Relaxed crystal structures

Pb6O(BO3)3F (Pbcm), relaxed in r2SCAN:
{"group": "Pbcm", "cell": {"a": 6.887, "b": 17.213, "c": 11.134}, "sites": [["Pb", "4d", 0.0701, 0.0298, 0.25], ["Pb", "4d", 0.4152, 0.4367, 0.25], ["Pb", "8e", 0.0103, 0.1644, 0.5894], ["Pb", "8e", 0.4678, 0.6551, 0.0624], ["B", "4d", 0.3067, 0.2262, 0.25], ["B", "8e", 0.2779, 0.0053, 0.5032], ["O", "4d", 0.0851, 0.4107, 0.25], ["O", "4d", 0.4065, 0.1536, 0.25], ["O", "8e", 0.2301, 0.5348, 0.5984], ["O", "8e", 0.2788, 0.0859, 0.5068], ["O", "8e", 0.2713, 0.2423, 0.6402], ["O", "8e", 0.3278, 0.5334, 0.1081], ["F", "4d", 0.1573, 0.7727, 0.25]]}

Pb2OF2 (P42/nmc), relaxed in r2SCAN:
{"group": "P4_2/nmc", "origin": 1, "cell": {"a": 8.199, "c": 5.726}, "sites": [["Pb", "8g", 0, 0.2763, 0.1926], ["O", "4d", 0, 0.5, 0.4139], ["F", "8f", 0.2887, 0.2887, 0]]}

PbB2O4 (Pbcn), relaxed in r2SCAN:
{"group": "Pbcn", "cell": {"a": 12.393, "b": 4.38, "c": 6.457}, "sites": [["Pb", "4c", 0, 0.2437, 0.25], ["B", "8d", 0.1971, 0.736, 0.1311], ["O", "8d", 0.0975, 0.6394, 0.0861], ["O", "8d", 0.2133, 0.0504, 0.1571]]}

PbB2O4 (R-3), relaxed in r2SCAN:
{"group": "R-3", "cell": {"a": 7.117, "c": 18.633}, "sites": [["Pb", "3a", 0, 0, 0], ["Pb", "6c", 0, 0, 0.1911], ["B", "18f", 0.2902, 0.4502, 0.0905], ["O", "18f", 0.2538, 0.2484, 0.0977], ["O", "18f", 0.5024, 0.6248, 0.0874]]}

Pb3(BO3)2 (R-3c), relaxed in r2SCAN:
{"group": "R-3c", "cell": {"a": 9.267, "c": 12.706}, "sites": [["Pb", "18e", 0.3364, 0, 0.25], ["B", "12c", 0, 0, 0.1222], ["O", "36f", 0.1576, 0.0177, 0.1204]]}

Pb2(BO3)F (R3), relaxed in r2SCAN:
{"group": "R3", "cell": {"a": 9.232, "c": 13.229}, "sites": [["Pb", "9b", 0.3402, 0.0033, 0.25], ["Pb", "9b", 0.6513, 0.0038, 0.7536], ["B", "3a", 0, 0, 0.1195], ["B", "3a", 0, 0, 0.3599], ["B", "3a", 0, 0, 0.6527], ["O", "9b", 0.1587, 0.0177, 0.1189], ["O", "9b", -0.0013, 0.1489, 0.3641], ["O", "9b", 0.9484, 0.8314, 0.6508], ["F", "9b", 0.7698, 0.9662, 0.9309]]}

Pb2(BO3)F (P1), relaxed in r2SCAN:
{"group": "P1", "cell": {"a": 6.754, "b": 6.926, "c": 7.273, "alpha": 81.22, "beta": 79.24, "gamma": 85.04}, "sites": [["Pb", "1a", 0.605, 0.89, 0.25], ["Pb", "1a", 0.1521, 0.6007, 0.9571], ["Pb", "1a", 0.8515, 0.2195, 0.5351], ["Pb", "1a", 0.3336, 0.1077, 0.7517], ["Pb", "1a", 0.6818, 0.4031, 0.0265], ["Pb", "1a", 0.082, 0.699, 0.4499], ["B", "1a", 0.0668, 0.0527, 0.1037], ["B", "1a", 0.327, 0.3337, 0.3292], ["B", "1a", 0.6154, 0.6436, 0.669], ["O", "1a", 0.209, 0.9051, 0.053], ["O", "1a", 0.0763, 0.2314, 0.9927], ["O", "1a", 0.9197, 0.0153, 0.2663], ["O", "1a", 0.3324, 0.4954, 0.1924], ["O", "1a", 0.1736, 0.3269, 0.4851], ["O", "1a", 0.4886, 0.199, 0.3161], ["O", "1a", 0.4745, 0.5319, 0.7951], ["O", "1a", 0.8129, 0.5654, 0.6582], ["O", "1a", 0.5615, 0.8184, 0.5705], ["F", "1a", 0.6573, 0.1222, 0.9103], ["F", "1a", 0.882, 0.578, 0.2704], ["F", "1a", 0.0482, 0.9637, 0.6804]]}

Pb2(BO3)F (P63/m), relaxed in r2SCAN:
{"group": "P6_3/m", "cell": {"a": 7.291, "c": 14.668}, "sites": [["Pb", "12i", 0.3252, 0.0118, 0.1065], ["B", "6h", 0.6415, 1.0071, 0.25], ["O", "6h", 0.4489, 0.0014, 0.25], ["O", "12i", 0.7318, 1.0072, 0.1674], ["F", "2b", 0, 0, 0], ["F", "4f", "2/3", "1/3", 0.0706]]}
